Cubic K2Po from first principles

The starting structure is a guess, made by putting other elements into another crystal's structure, with its cell estimated from like compounds, by learned potentials and a fit to DFT's volumes.

HSE06: hybrid DFT (VASP), gave the structure
r2SCAN: meta-GGA DFT (VASP), relaxed for itself
PET-MAD-S 1.6: machine-learned potential, relaxed for itself
r2SCAN+D4: meta-GGA DFT (VASP), at the HSE06 geometry

Computing times, on virtual CPUs of a shared Intel Xeon server
Method | k-points | One run
HSE06 (VASP) | 4×4×4 | 5 min on 2 CPUs
r2SCAN (VASP) | 6×6×6 | 69 s on 1 CPU
r2SCAN+D4 (VASP) | 6×6×6 | 2.4 min on 1 CPU
TASK (VASP) | 6×6×6 | 2.8 min on 1 CPU
HSE12 (VASP) | 3×3×3 | 80 s on 1 CPU
PET-MAD-S 1.6 | n/a | under 1 s on 1 CPU
One run is the wall time to compute the 3-atom cell from scratch, at fixed geometry with those k-points, plus any analysis of its bands, orbitals and charges, which differs between methods. Semilocal runs correct the energies, forces and stresses of HSE06 (VASP) for a coarse k-mesh, and a single run's time leaves them out.

Spin-orbit coupling splits the 6p bands of Po by 2 eV or more, so the gaps, masses and densities of states of a method without it are rough.

The crystal is cubic (Fm-3m). Its primitive cell in POSCAR format:
K2Po
1.0
0 4.1929 4.1929
4.1929 0 4.1929
4.1929 4.1929 0
K Po
2 1
Direct
0.25 0.25 0.25
0.75 0.75 0.75
0 0 0

Property | Method and value
Band gap (eV) | HSE06 gives 2.30, r2SCAN gives 2.05, r2SCAN+D4 gives 2.03
Formation energy (eV/atom) | HSE06 gives −1.027, r2SCAN gives −1.096, PET-MAD-S 1.6 gives −1.120
Volume per atom (Å³) | HSE06 gives 49.14, r2SCAN gives 48.72, PET-MAD-S 1.6 gives 48.01
Bulk modulus (GPa) | PET-MAD-S 1.6 gives 12
Harmonic-mean electron mass (m_e) | r2SCAN gives 0.269, r2SCAN+D4 gives 0.270
Shear modulus (GPa) | PET-MAD-S 1.6 gives 7

In HSE06 the gap is nearly direct; the conduction edge is mainly Po s and K s. TASK in the program VASP disagrees on the band gap, giving 4.11 eV.

At 0 K, PBEsol in the program VASP finds no imaginary vibration at the zone centre.